Relaxed structures from a DFT study of these cases:
- MoO2Cl2 adsorbed on a full inhibitor layer of CF3C2H4SH (bound by CF3C2H4SH + OH* → C3H4SF3* + H2O; 2.7 per nm²) on amorphous Al2O3 with 7.2 OH per nm²
- the reaction O-H* + MoO2Cl2 → O-MoO2Cl* + HCl at a full inhibitor layer of CF3C2H4SH (bound by CF3C2H4SH + OH* → C3H4SF3* + H2O; 2.7 per nm²) on amorphous Al2O3 with 7.2 OH per nm²
- the reaction [C3H4F3S]* + MoO2Cl2 → Cl* + [C3H4F3S]MoO2Cl at a full inhibitor layer of CF3C2H4SH (bound by CF3C2H4SH + OH* → C3H4SF3* + H2O; 2.7 per nm²) on amorphous Al2O3 with 7.2 OH per nm²
- MoO2Cl2 adsorbed on a full inhibitor layer of CF3C2H4SH (bound by CF3C2H4SH + OH* → C3H4SF3* + H2O; 2.7 per nm²), less one molecule per cell, on amorphous Al2O3 with 7.2 OH per nm²
- the reaction [C3H4F3S]* + MoO2Cl2 → Cl* + [C3H4F3S]MoO2Cl at a full inhibitor layer of CF3C2H4SH (bound by CF3C2H4SH + OH* → C3H4SF3* + H2O; 2.7 per nm²), less one molecule per cell, on amorphous Al2O3 with 7.2 OH per nm²
- the reaction O-H* + MoO2Cl2 → O-MoO2Cl* + HCl at a full inhibitor layer of CF3C2H4SH (bound by CF3C2H4SH + OH* → C3H4SF3* + H2O; 2.7 per nm²), less one molecule per cell, on amorphous Al2O3 with 7.2 OH per nm²

They can include metastable forms and reference structures, such as a clean host or a free molecule. Learned potentials proposed many of the starting structures, and made any amorphous part.

A slab (Al36C9F9H23O58S3), relaxed in r2SCAN+rVV10 with the first 52 atoms held:
138
Lattice="10.3634 0 0 -0.0736 10.699 0 0 0 30" pbc="T T F"
H 0.559 4.656 6
H 9.607 0.713 6.199
H 5.632 10.403 6.731
O 0.467 5.129 6.829
O 9.748 10.666 6.761
H 9.216 6.821 7.071
O 5.081 10.394 7.52
H 5.85 3.325 7.611
H 1.074 0.032 7.696
O 8.667 6.339 7.703
O 9.895 2.857 7.856
O 7.309 9.059 7.923
O 7.394 1.112 8.008
O 5.21 2.731 8.013
O 2.407 3.369 8.13
Al 9.449 4.684 8.081
Al 1.776 5.05 8.104
O 2.843 6.349 8.106
Al 8.641 10.293 8.097
O 1.708 0.529 8.281
Al 1.059 2.227 8.485
Al 5.694 1.061 8.626
O 7.882 4.029 8.639
O 9.609 8.793 8.656
Al 8.473 2.212 8.85
Al 5.698 9.097 8.78
Al 8.071 7.672 8.858
O 3.776 9.044 9.201
Al 3.864 3.176 9.336
O 0.419 4.942 9.326
O 9.387 0.712 9.424
Al 3.141 7.388 9.432
O 4.031 1.361 9.509
O 6.329 7.542 9.528
Al 2.936 10.63 9.5
O 5.972 10.427 9.972
Al 6.879 4.149 10.114
O 0.801 2.328 10.245
O 5.134 4.168 10.174
Al 10.305 8.272 10.16
O 1.593 7.613 10.329
O 9.011 7.104 10.36
O 7.605 2.534 10.503
O 2.728 4.054 10.619
Al 0.226 0.58 10.739
O 4.096 6.629 10.674
Al 0.954 4.024 10.781
O 1.936 10.629 10.955
O 7.274 5.504 11.122
Al 5.875 6.843 11.183
O 9.971 9.604 11.252
Al 4.009 4.947 11.604
Al 5.877 10.117 11.641
Al 8.881 5.935 11.706
O 10.075 4.593 11.937
Al 7.999 1.819 12.097
Al 2.014 7.282 12.086
O 9.707 1.268 12.202
O 6.381 8.462 12.211
O 4.387 10.557 12.508
O 6.865 0.548 12.592
O 2.495 5.649 12.581
O 5.251 5.968 12.607
O 0.322 7.468 12.695
Al 2.559 10.411 12.687
O 4.443 3.623 12.858
Al 10.111 9.163 12.898
O 2.777 8.541 13.068
O 7.565 3.112 13.171
O 2.312 1.453 13.345
O 8.651 5.963 13.516
O 0.914 10.245 13.52
Al 0.387 1.232 13.706
Al 5.996 3.366 13.822
Al 9.735 4.407 13.811
Al 3.496 2.562 13.88
Al 7.118 8.556 13.888
Al 5.401 0.253 14.028
O 8.861 8.638 13.975
O 0.128 2.893 14.211
Al 2.3 5.395 14.316
Al 5.191 6.175 14.302
Al 10.008 7.078 14.446
O 5.07 1.916 14.52
O 0.606 5.541 14.558
O 6.532 7.187 14.804
O 6.675 10.043 14.82
O 6.059 4.752 14.929
O 3.55 6.582 14.86
Al 2.899 8.345 14.928
O 3.948 9.956 14.93
O 9.505 0.824 15.026
O 2.749 3.783 14.987
Al 7.677 5.663 15.169
O 1.069 8.06 15.235
O 8.686 4.201 15.348
H 2.063 3.468 15.645
Al 9.338 2.575 15.68
Al 8.105 0.07 15.769
O 8.966 6.756 15.92
H 3.938 10.086 15.902
H 0.976 8.017 16.199
O 7.737 1.757 16.333
H 8.75 7.506 16.511
H 5.455 7.987 16.883
H 7.155 2.061 17.033
H 4.286 5.742 17.098
S 0.578 2.795 17.297
H 9.892 4.975 17.349
S 3.115 8.508 17.305
F 6.97 5.888 17.391
S 8.191 9.364 17.476
C 4.754 7.782 17.692
H 1.859 5.439 17.996
C 4.67 6.283 17.965
C -0.002 4.339 18.098
H 9.762 0.447 18.22
C 5.983 5.655 18.339
F 5.898 4.32 18.446
H 5.126 8.302 18.575
F 0.047 7.166 18.731
C 9.266 10.248 18.675
H 9.619 4.069 18.849
C 1.157 5.073 18.75
H 3.994 6.09 18.801
H 10.094 9.581 18.911
F 6.581 0.795 19.056
F 8.22 2.162 19.389
H 1.702 4.427 19.442
F 6.488 6.127 19.481
C 0.685 6.272 19.525
C 7.634 1.038 19.869
C 8.534 10.592 19.966
F 1.706 6.925 20.114
H 7.99 9.73 20.355
F 10.18 5.942 20.502
H 9.34 0.194 20.72
F 7.128 1.345 21.076

A slab (Al36C9Cl2F9H23MoO60S3), relaxed in r2SCAN+rVV10 with the first 52 atoms held:
143
Lattice="10.3634 0 0 -0.0736 10.699 0 0 0 30" pbc="T T F"
H 0.559 4.656 6
H 9.607 0.713 6.199
H 5.632 10.403 6.731
O 0.467 5.129 6.829
O 9.748 10.666 6.761
H 9.216 6.821 7.071
O 5.081 10.394 7.52
H 5.85 3.325 7.611
H 1.074 0.032 7.696
O 8.667 6.339 7.703
O 9.895 2.857 7.856
O 7.309 9.059 7.923
O 7.394 1.112 8.008
O 5.21 2.731 8.013
O 2.407 3.369 8.13
Al 9.449 4.684 8.081
Al 1.776 5.05 8.104
O 2.843 6.349 8.106
Al 8.641 10.293 8.097
O 1.708 0.529 8.281
Al 1.059 2.227 8.485
Al 5.694 1.061 8.626
O 7.882 4.029 8.639
O 9.609 8.793 8.656
Al 8.473 2.212 8.85
Al 5.698 9.097 8.78
Al 8.071 7.672 8.858
O 3.776 9.044 9.201
Al 3.864 3.176 9.336
O 0.419 4.942 9.326
O 9.387 0.712 9.424
Al 3.141 7.388 9.432
O 4.031 1.361 9.509
O 6.329 7.542 9.528
Al 2.936 10.63 9.5
O 5.972 10.427 9.972
Al 6.879 4.149 10.114
O 0.801 2.328 10.245
O 5.134 4.168 10.174
Al 10.305 8.272 10.16
O 1.593 7.613 10.329
O 9.011 7.104 10.36
O 7.605 2.534 10.503
O 2.728 4.054 10.619
Al 0.226 0.58 10.739
O 4.096 6.629 10.674
Al 0.954 4.024 10.781
O 1.936 10.629 10.955
O 7.274 5.504 11.122
Al 5.875 6.843 11.183
O 9.971 9.604 11.252
Al 4.009 4.947 11.604
Al 5.898 10.077 11.628
Al 8.88 5.95 11.706
O 10.065 4.601 11.936
Al 8.043 1.869 12.085
Al 1.976 7.297 12.073
O 9.736 1.318 12.19
O 6.408 8.449 12.211
O 6.952 0.524 12.544
O 2.469 5.676 12.548
O 5.263 5.952 12.606
O 4.47 10.54 12.612
O 0.275 7.478 12.669
Al 2.595 10.447 12.727
Al 10.123 9.185 12.908
O 4.302 3.668 13.005
O 2.762 8.552 13.028
O 7.488 3.148 13.104
O 2.362 1.494 13.327
O 8.63 5.999 13.511
O 0.922 10.286 13.498
Al 0.462 1.296 13.672
Al 5.935 3.472 13.763
Al 9.765 4.443 13.806
Al 5.673 0.459 13.872
Al 7.109 8.563 13.901
O 8.851 8.703 14.011
Al 3.469 2.505 14.231
O 0.199 2.951 14.214
Al 2.292 5.395 14.274
Al 5.154 6.209 14.299
O 5.225 1.978 14.52
O 0.606 5.6 14.534
Al 9.968 7.093 14.455
O 3.507 6.626 14.832
O 6.49 7.224 14.81
O 6.668 10.089 14.845
O 9.525 0.896 14.937
O 6.035 4.799 14.939
Al 2.78 8.31 14.883
O 2.744 3.92 15.12
Al 7.648 5.654 15.142
O 0.963 8.126 15.181
O 3.55 9.896 15.161
O 8.66 4.186 15.279
Al 8.234 0.077 15.749
Al 9.384 2.611 15.672
H 2.094 3.659 15.827
H 0.672 8.786 15.838
O 3.095 1.581 15.939
O 8.919 6.714 15.906
O 7.838 1.727 16.38
H 5.879 10.148 16.475
H 8.761 7.362 16.617
O 1.126 10.422 16.58
Mo 2.844 0.049 16.755
H 7.107 2.08 16.89
H 5.284 7.89 16.965
H 4.215 5.605 17.059
S 8.498 9.276 17.345
S 0.494 2.952 17.365
F 6.899 5.894 17.401
Cl 5.469 0.067 17.534
H 9.535 4.969 17.541
S 2.915 8.221 17.45
C 4.61 7.623 17.782
C 4.574 6.105 17.961
F 5.899 4.172 18.276
C 10.023 4.315 18.261
C 5.916 5.515 18.302
H 1.393 5.599 18.393
H 10.326 0.589 18.667
H 4.971 8.105 18.691
H 3.903 5.829 18.778
H 7.811 0.26 18.886
H 9.276 3.881 18.928
Cl 2.88 0.639 18.983
C 8.444 10.133 18.958
C 0.687 5.099 19.062
F 9.698 7.044 19.159
C 9.803 10.632 19.414
F 6.371 5.899 19.493
H 0.124 9.803 19.606
H 1.247 4.443 19.733
H 8.039 9.402 19.658
C 0.05 6.166 19.907
F 8.969 1.841 20.477
F 0.97 6.889 20.575
C 9.742 0.743 20.676
F 9.564 5.661 20.82
F 0.564 1.182 21.128
F 9.166 0.045 21.675

A slab (Al36C9ClF9H22MoO60S3), relaxed in r2SCAN+rVV10 with the first 52 atoms held:
141
Lattice="10.3634 0 0 -0.0736 10.699 0 0 0 30" pbc="T T F"
H 0.559 4.656 6
H 9.607 0.713 6.199
H 5.632 10.403 6.731
O 0.467 5.129 6.829
O 9.748 10.666 6.761
H 9.216 6.821 7.071
O 5.081 10.394 7.52
H 5.85 3.325 7.611
H 1.074 0.032 7.696
O 8.667 6.339 7.703
O 9.895 2.857 7.856
O 7.309 9.059 7.923
O 7.394 1.112 8.008
O 5.21 2.731 8.013
O 2.407 3.369 8.13
Al 9.449 4.684 8.081
Al 1.776 5.05 8.104
O 2.843 6.349 8.106
Al 8.641 10.293 8.097
O 1.708 0.529 8.281
Al 1.059 2.227 8.485
Al 5.694 1.061 8.626
O 7.882 4.029 8.639
O 9.609 8.793 8.656
Al 8.473 2.212 8.85
Al 5.698 9.097 8.78
Al 8.071 7.672 8.858
O 3.776 9.044 9.201
Al 3.864 3.176 9.336
O 0.419 4.942 9.326
O 9.387 0.712 9.424
Al 3.141 7.388 9.432
O 4.031 1.361 9.509
O 6.329 7.542 9.528
Al 2.936 10.63 9.5
O 5.972 10.427 9.972
Al 6.879 4.149 10.114
O 0.801 2.328 10.245
O 5.134 4.168 10.174
Al 10.305 8.272 10.16
O 1.593 7.613 10.329
O 9.011 7.104 10.36
O 7.605 2.534 10.503
O 2.728 4.054 10.619
Al 0.226 0.58 10.739
O 4.096 6.629 10.674
Al 0.954 4.024 10.781
O 1.936 10.629 10.955
O 7.274 5.504 11.122
Al 5.875 6.843 11.183
O 9.971 9.604 11.252
Al 4.009 4.947 11.604
Al 5.894 10.075 11.624
Al 8.878 5.947 11.712
O 10.066 4.597 11.942
Al 8.05 1.875 12.082
Al 1.978 7.291 12.067
O 9.734 1.302 12.206
O 6.404 8.449 12.208
O 6.945 0.546 12.508
O 2.466 5.669 12.544
O 5.264 5.951 12.605
O 4.468 10.547 12.606
O 0.289 7.482 12.683
Al 2.591 10.452 12.732
Al 10.118 9.188 12.908
O 4.32 3.664 12.987
O 2.759 8.544 13.022
O 7.519 3.158 13.117
O 2.343 1.498 13.316
O 8.63 5.99 13.522
O 0.917 10.279 13.525
Al 0.429 1.277 13.71
Al 5.694 0.471 13.85
Al 5.954 3.479 13.76
Al 9.74 4.434 13.822
Al 7.108 8.574 13.904
O 8.853 8.679 13.995
Al 3.476 2.507 14.192
O 0.15 2.93 14.237
Al 2.282 5.387 14.267
Al 5.163 6.206 14.297
O 5.238 1.985 14.504
O 0.598 5.594 14.539
Al 9.971 7.1 14.452
O 3.508 6.609 14.821
O 6.495 7.224 14.81
O 6.669 10.098 14.797
O 6.04 4.8 14.942
Al 2.786 8.284 14.864
O 9.497 0.865 15.023
O 2.734 3.905 15.093
O 3.526 9.905 15.073
Al 7.652 5.673 15.175
O 0.985 8.125 15.223
O 8.659 4.204 15.323
Al 9.352 2.605 15.707
Al 8.119 0.097 15.8
H 2.085 3.626 15.795
O 3.11 1.57 15.873
O 8.932 6.761 15.913
H 0.705 8.688 15.962
O 7.758 1.763 16.398
H 8.774 7.418 16.614
Mo 3.065 0.025 16.702
H 7.019 2.151 16.872
H 5.447 7.895 16.888
O 1.356 10.471 17.023
H 4.348 5.608 17.063
S 0.51 2.928 17.373
F 7.037 5.825 17.373
S 3.088 8.235 17.42
S 8.193 9.319 17.445
H 9.76 5.07 17.45
C 4.786 7.64 17.718
C 4.726 6.13 17.945
C 10.155 4.393 18.206
F 5.991 4.17 18.321
C 6.047 5.511 18.299
Cl 4.487 0.49 18.434
H 1.675 5.436 18.375
H 10.214 0.589 18.577
H 5.16 8.153 18.606
H 4.053 5.897 18.774
H 7.7 0.427 18.927
H 9.344 4.06 18.856
F 10.195 7.218 18.881
C 0.867 5.089 19.024
C 8.287 10.264 19.013
C 9.696 10.694 19.376
F 6.531 5.924 19.468
H -0.025 9.831 19.558
C 0.336 6.299 19.742
H 1.289 4.418 19.776
H 7.872 9.598 19.77
F 9.065 1.998 20.422
F 1.298 6.919 20.451
C 9.784 0.862 20.603
F 9.706 5.994 20.599
F 0.671 1.242 20.925
F 9.262 0.246 21.683

A slab (Al36C6ClF6H19O58S2), relaxed in r2SCAN+rVV10 with the first 52 atoms held:
128
Lattice="10.3634 0 0 -0.0736 10.699 0 0 0 30" pbc="T T F"
H 0.559 4.656 6
H 9.607 0.713 6.199
H 5.632 10.403 6.731
O 0.467 5.129 6.829
O 9.748 10.666 6.761
H 9.216 6.821 7.071
O 5.081 10.394 7.52
H 5.85 3.325 7.611
H 1.074 0.032 7.696
O 8.667 6.339 7.703
O 9.895 2.857 7.856
O 7.309 9.059 7.923
O 7.394 1.112 8.008
O 5.21 2.731 8.013
O 2.407 3.369 8.13
Al 9.449 4.684 8.081
Al 1.776 5.05 8.104
O 2.843 6.349 8.106
Al 8.641 10.293 8.097
O 1.708 0.529 8.281
Al 1.059 2.227 8.485
Al 5.694 1.061 8.626
O 7.882 4.029 8.639
O 9.609 8.793 8.656
Al 8.473 2.212 8.85
Al 5.698 9.097 8.78
Al 8.071 7.672 8.858
O 3.776 9.044 9.201
Al 3.864 3.176 9.336
O 0.419 4.942 9.326
O 9.387 0.712 9.424
Al 3.141 7.388 9.432
O 4.031 1.361 9.509
O 6.329 7.542 9.528
Al 2.936 10.63 9.5
O 5.972 10.427 9.972
Al 6.879 4.149 10.114
O 0.801 2.328 10.245
O 5.134 4.168 10.174
Al 10.305 8.272 10.16
O 1.593 7.613 10.329
O 9.011 7.104 10.36
O 7.605 2.534 10.503
O 2.728 4.054 10.619
Al 0.226 0.58 10.739
O 4.096 6.629 10.674
Al 0.954 4.024 10.781
O 1.936 10.629 10.955
O 7.274 5.504 11.122
Al 5.875 6.843 11.183
O 9.971 9.604 11.252
Al 4.009 4.947 11.604
Al 5.879 10.116 11.64
Al 8.885 5.937 11.696
O 10.075 4.593 11.931
Al 8 1.82 12.097
Al 2.011 7.276 12.085
O 9.705 1.265 12.203
O 6.383 8.465 12.215
O 4.389 10.561 12.508
O 6.863 0.55 12.593
O 2.494 5.646 12.588
O 5.246 5.974 12.62
O 0.316 7.459 12.686
Al 2.562 10.413 12.678
O 4.447 3.619 12.853
Al 10.116 9.155 12.897
O 2.776 8.545 13.056
O 7.56 3.117 13.164
O 2.319 1.45 13.345
O 8.652 5.961 13.5
O 0.918 10.244 13.508
Al 0.398 1.228 13.702
Al 5.994 3.372 13.817
Al 9.746 4.406 13.796
Al 3.497 2.564 13.881
Al 7.114 8.559 13.899
Al 5.413 0.258 14.022
O 8.86 8.635 13.972
O 0.129 2.892 14.187
Al 2.297 5.398 14.329
Al 5.176 6.185 14.326
O 5.074 1.918 14.524
Al 9.998 7.078 14.453
O 0.6 5.544 14.557
O 6.534 7.184 14.805
O 6.686 10.056 14.827
O 6.066 4.755 14.935
O 3.53 6.602 14.867
Al 2.882 8.355 14.912
O 3.969 9.934 14.93
O 9.544 0.818 15.047
O 2.749 3.783 14.981
Al 7.685 5.658 15.101
O 1.046 8.073 15.196
O 8.695 4.2 15.334
Al 9.365 2.581 15.669
H 2.078 3.455 15.659
Al 8.133 0.064 15.769
O 8.927 6.747 15.921
H 4.006 10.07 15.894
H 0.942 8.211 16.149
O 7.757 1.763 16.306
H 8.656 7.522 16.466
H 7.069 2.123 16.866
S 0.643 2.789 17.249
H 10.119 5.032 17.182
Cl 3.037 8.533 17.19
S 8.216 9.365 17.483
H 10.081 0.225 18.039
C 0.211 4.422 17.961
H 0.165 9.243 18.201
H 1.14 4.901 18.269
F 7.903 5.728 18.448
C 9.708 9.936 18.395
H 8.904 3.484 18.986
C 9.635 4.278 19.156
C 8.849 5.536 19.403
F 9.627 6.642 19.398
C 9.398 9.978 19.884
H 10.181 4.025 20.065
H 8.564 10.651 20.089
H 9.128 8.987 20.252
F 0.623 1.03 20.383
F 1.307 9.701 20.491
F 8.203 5.511 20.58
C 0.212 10.457 20.691
F -0.057 10.431 22.01

A molecule (C3ClF3H4MoO2S), relaxed in r2SCAN+rVV10:
15
C3ClF3H4MoO2S
F -2.163 -2.383 -0.726
C -1.189 -1.567 -1.16
F -0.046 -2.28 -1.184
F -1.477 -1.243 -2.438
C -1.068 -0.344 -0.286
C 0.034 0.578 -0.78
S 0.159 2.091 0.256
H -0.86 -0.687 0.729
H -2.034 0.162 -0.292
H -0.176 0.945 -1.785
H 0.996 0.066 -0.811
Mo 1.593 1.309 1.875
O 1.121 -0.276 2.215
O 1.373 2.28 3.23
Cl 3.739 1.348 1.157

A slab (Al36C6Cl2F6H20MoO61S2), relaxed in r2SCAN+rVV10 with the first 52 atoms held:
134
Lattice="10.3634 0 0 -0.0736 10.699 0 0 0 27.5" pbc="T T F"
H 0.559 4.656 6
H 9.607 0.713 6.199
H 5.632 10.403 6.731
O 0.467 5.129 6.829
O 9.748 10.666 6.761
H 9.216 6.821 7.071
O 5.081 10.394 7.52
H 5.85 3.325 7.611
H 1.074 0.032 7.696
O 8.667 6.339 7.703
O 9.895 2.857 7.856
O 7.309 9.059 7.923
O 7.394 1.112 8.008
O 5.21 2.731 8.013
O 2.407 3.369 8.13
Al 9.449 4.684 8.081
Al 1.776 5.05 8.104
O 2.843 6.349 8.106
Al 8.641 10.293 8.097
O 1.708 0.529 8.281
Al 1.059 2.227 8.485
Al 5.694 1.061 8.626
O 7.882 4.029 8.639
O 9.609 8.793 8.656
Al 8.473 2.212 8.85
Al 5.698 9.097 8.78
Al 8.071 7.672 8.858
O 3.776 9.044 9.201
Al 3.864 3.176 9.336
O 0.419 4.942 9.326
O 9.387 0.712 9.424
Al 3.141 7.388 9.432
O 4.031 1.361 9.509
O 6.329 7.542 9.528
Al 2.936 10.63 9.5
O 5.972 10.427 9.972
Al 6.879 4.149 10.114
O 0.801 2.328 10.245
O 5.134 4.168 10.174
Al 10.305 8.272 10.16
O 1.593 7.613 10.329
O 9.011 7.104 10.36
O 7.605 2.534 10.503
O 2.728 4.054 10.619
Al 0.226 0.58 10.739
O 4.096 6.629 10.674
Al 0.954 4.024 10.781
O 1.936 10.629 10.955
O 7.274 5.504 11.122
Al 5.875 6.843 11.183
O 9.971 9.604 11.252
Al 4.009 4.947 11.604
Al 5.881 10.125 11.644
Al 8.887 5.929 11.712
O 10.063 4.553 11.957
Al 8.023 1.813 12.096
Al 1.995 7.286 12.074
O 9.74 1.295 12.233
O 6.369 8.454 12.196
O 4.387 10.545 12.515
O 6.879 0.557 12.582
O 2.474 5.661 12.555
O 5.241 5.965 12.605
O 0.288 7.445 12.673
Al 2.55 10.405 12.679
O 4.499 3.592 12.801
Al 10.105 9.154 12.901
O 2.753 8.537 13.062
O 2.292 1.46 13.241
O 7.636 3.103 13.21
O 8.614 5.924 13.525
O 0.91 10.229 13.542
Al 0.413 1.216 13.76
Al 3.505 2.537 13.791
Al 6.017 3.341 13.801
Al 9.671 4.355 13.835
Al 7.084 8.518 13.872
O 8.829 8.623 13.949
Al 5.372 0.225 14.054
Al 2.25 5.419 14.284
Al 5.158 6.149 14.3
O 0.168 2.885 14.385
Al 9.955 7.051 14.432
O 5.063 1.905 14.492
O 0.55 5.515 14.549
O 2.589 3.741 14.757
O 3.516 6.564 14.849
O 6.494 7.162 14.801
O 6.644 9.996 14.798
H 1.661 3.358 14.873
O 6.034 4.723 14.916
Al 2.854 8.339 14.926
O 3.923 9.931 14.934
O 9.471 0.812 15.03
Al 7.632 5.656 15.195
O 1.016 8.027 15.196
O 8.638 4.172 15.403
Al 9.207 2.511 15.726
Al 8.04 10.638 15.734
O 8.901 6.789 15.919
H 3.878 10.123 15.892
O 2.136 1.248 16.119
H 0.936 7.961 16.161
O 7.642 1.604 16.32
H 8.621 7.617 16.369
H 6.919 1.888 16.888
H 5.339 8.023 16.928
O 8.361 9.367 16.865
H 4.193 5.74 17.09
H 10.02 5 17.193
S 2.965 8.452 17.282
F 6.869 5.918 17.375
Mo 2.514 1.782 17.693
O 2.886 3.428 17.694
C 4.619 7.785 17.714
H 8.856 9.502 17.675
S -0.015 2.678 17.767
Cl 4.701 0.976 17.948
C 0.119 4.49 18.036
C 4.562 6.28 17.963
H 1.183 4.731 18.054
C 5.883 5.676 18.337
F 5.833 4.344 18.457
H 4.939 8.306 18.618
F 9.629 7.165 18.729
H 3.877 6.052 18.784
H 8.733 4.726 19.3
C 9.813 4.876 19.348
F 6.397 6.17 19.467
Cl 1.798 0.686 19.577
C 10.059 6.321 19.698
F 1.006 6.578 19.882
H 10.197 4.279 20.178
F 9.422 6.668 20.829

A slab (Al36C6Cl2F6H20MoO61S2), relaxed in r2SCAN+rVV10 with the first 52 atoms held:
134
Lattice="10.3634 0 0 -0.0736 10.699 0 0 0 27.5" pbc="T T F"
H 0.559 4.656 6
H 9.607 0.713 6.199
H 5.632 10.403 6.731
O 0.467 5.129 6.829
O 9.748 10.666 6.761
H 9.216 6.821 7.071
O 5.081 10.394 7.52
H 5.85 3.325 7.611
H 1.074 0.032 7.696
O 8.667 6.339 7.703
O 9.895 2.857 7.856
O 7.309 9.059 7.923
O 7.394 1.112 8.008
O 5.21 2.731 8.013
O 2.407 3.369 8.13
Al 9.449 4.684 8.081
Al 1.776 5.05 8.104
O 2.843 6.349 8.106
Al 8.641 10.293 8.097
O 1.708 0.529 8.281
Al 1.059 2.227 8.485
Al 5.694 1.061 8.626
O 7.882 4.029 8.639
O 9.609 8.793 8.656
Al 8.473 2.212 8.85
Al 5.698 9.097 8.78
Al 8.071 7.672 8.858
O 3.776 9.044 9.201
Al 3.864 3.176 9.336
O 0.419 4.942 9.326
O 9.387 0.712 9.424
Al 3.141 7.388 9.432
O 4.031 1.361 9.509
O 6.329 7.542 9.528
Al 2.936 10.63 9.5
O 5.972 10.427 9.972
Al 6.879 4.149 10.114
O 0.801 2.328 10.245
O 5.134 4.168 10.174
Al 10.305 8.272 10.16
O 1.593 7.613 10.329
O 9.011 7.104 10.36
O 7.605 2.534 10.503
O 2.728 4.054 10.619
Al 0.226 0.58 10.739
O 4.096 6.629 10.674
Al 0.954 4.024 10.781
O 1.936 10.629 10.955
O 7.274 5.504 11.122
Al 5.875 6.843 11.183
O 9.971 9.604 11.252
Al 4.009 4.947 11.604
Al 5.879 10.123 11.639
Al 8.889 5.928 11.713
O 10.082 4.575 11.965
Al 8.019 1.812 12.098
Al 2.002 7.289 12.08
O 9.733 1.287 12.221
O 6.365 8.451 12.189
O 4.384 10.563 12.497
O 6.877 0.548 12.585
O 2.483 5.655 12.574
O 5.236 5.966 12.611
O 0.304 7.46 12.695
Al 2.553 10.426 12.68
O 4.503 3.574 12.761
Al 10.11 9.169 12.905
O 2.758 8.553 13.053
O 7.613 3.092 13.212
O 2.288 1.493 13.27
O 8.638 5.941 13.531
O 0.917 10.249 13.537
Al 0.406 1.237 13.754
Al 3.514 2.561 13.79
Al 6.005 3.356 13.794
Al 9.718 4.385 13.855
Al 7.085 8.518 13.86
Al 5.378 0.246 14.029
O 8.831 8.636 13.955
Al 2.274 5.442 14.304
Al 5.153 6.164 14.307
O 0.099 2.877 14.352
O 5.059 1.916 14.492
Al 9.97 7.073 14.454
O 0.581 5.535 14.585
O 6.504 7.166 14.796
O 6.614 9.979 14.786
O 2.892 3.868 14.865
O 6.033 4.736 14.915
O 3.52 6.629 14.856
Al 2.855 8.385 14.917
O 3.898 9.99 14.906
O 9.445 0.784 15.005
Al 7.639 5.668 15.178
O 1.025 8.055 15.217
O 8.635 4.197 15.405
Al 9.147 2.502 15.63
Al 8.009 10.633 15.707
H 2.714 3.693 15.825
O 8.901 6.804 15.938
H 3.848 10.179 15.866
O 1.956 1.034 16.227
O 7.563 1.614 16.212
H 0.969 7.983 16.184
H 8.603 7.633 16.372
H 6.828 1.918 16.752
O 8.308 9.398 16.884
H 5.352 8.081 16.959
H 4.158 5.841 17.055
S 2.991 8.579 17.287
O 2.592 3.462 17.428
F 6.823 5.962 17.432
H 0.583 4.761 17.507
Mo 2.313 1.79 17.698
C 4.614 7.853 17.731
H 8.819 9.564 17.677
S 10.154 2.502 17.77
H 9.214 4.679 17.801
Cl 4.547 1.18 18.008
C 4.512 6.346 17.953
C 10.179 4.292 18.125
C 5.809 5.701 18.346
F 5.719 4.363 18.407
H 4.938 8.349 18.647
H 3.795 6.123 18.747
F 1.083 6.659 19.264
F 6.282 6.131 19.519
F 9.29 6.653 19.464
C 0.04 4.563 19.602
Cl 1.764 0.889 19.743
C 0.056 6.043 19.884
H 0.992 4.157 19.951
H 9.608 4.12 20.204
F 0.177 6.293 21.199
